Relaxed point defects in SiZn2Se4 (I-4)

Each is one defect in a periodic cell, named by the atoms that it adds and removes. Nearby atoms may have rearranged, and its site needn't be the most stable one. Unless it was free, the lattice is the bulk crystal's, which may come from another functional.

One Zn vacancy (Se36Si9Zn17, net moment 2 μB), relaxed in r2SCAN+rVV10:
62
Lattice="0 0 -10.955 8.101 -8.101 -5.4775 -16.202 0 10.955" pbc="T T T"
Zn 2.708 -2.718 -10.95
Se 4.028 -6.592 -9.556
Se -1.356 -1.158 -9.558
Se -1.371 -6.567 -9.537
Se 1.371 -4.234 -9.537
Zn 0.008 -2.686 -8.217
Se -3.862 -6.727 -6.884
Se 1.526 -6.733 -6.899
Se -1.526 -4.068 -6.899
Se 3.862 -4.075 -6.884
Se -3.812 -1.263 -6.888
Si -2.703 -8.094 -5.469
Zn -5.431 -5.399 -5.515
Zn 0 -5.401 -5.478
Si -2.693 -2.698 -5.486
Si 2.703 -2.707 -5.469
Zn -5.419 -0.007 -5.483
Se -1.332 -6.926 -4.056
Se 4.083 -6.926 -4.091
Se -7.019 -6.633 -4.112
Se -9.183 -4.168 -4.112
Se -4.083 -3.876 -4.091
Se 1.332 -3.875 -4.056
Se -6.745 -1.543 -4.08
Se -1.326 -1.538 -4.071
Zn -2.759 -0.07 -2.759
Zn -2.715 -5.393 -2.738
Zn 2.715 -5.408 -2.738
Zn -8.109 -0.015 -2.74
Se -4.243 -6.757 -1.397
Se 1.166 -6.772 -1.418
Se -9.334 -6.483 -1.366
Se -6.868 -4.319 -1.366
Se -11.959 -4.044 -1.397
Se -1.166 -4.03 -1.418
Se -9.626 -1.382 -1.386
Se -4.289 -1.437 -1.411
Se 1.191 -1.373 -1.399
Zn -8.099 -8.071 0.038
Zn -2.708 -8.083 0.005
Si -10.773 -5.391 0.036
Si -5.429 -5.411 0.036
Si 0 -5.401 0
Zn -8.103 -2.731 0.038
Zn -2.682 -2.693 -0.005
Si -5.408 -0.003 -0.008
Se -4.028 -4.21 1.399
Se -6.775 -1.162 1.406
Se -12.239 -1.112 1.411
Se -6.719 -6.622 1.489
Se -9.483 -4.179 1.489
Zn -5.342 -2.63 2.719
Zn -10.871 -2.641 2.759
Se -9.323 -6.782 3.988
Se -6.88 -4.019 3.988
Se -14.677 -1.318 4.091
Se -9.292 -1.327 4.079
Si -8.111 -8.072 5.442
Zn -10.771 -5.403 5.44
Si -8.091 -2.729 5.442
Se -12.064 -1.588 6.888
Zn -13.432 -0.059 8.236
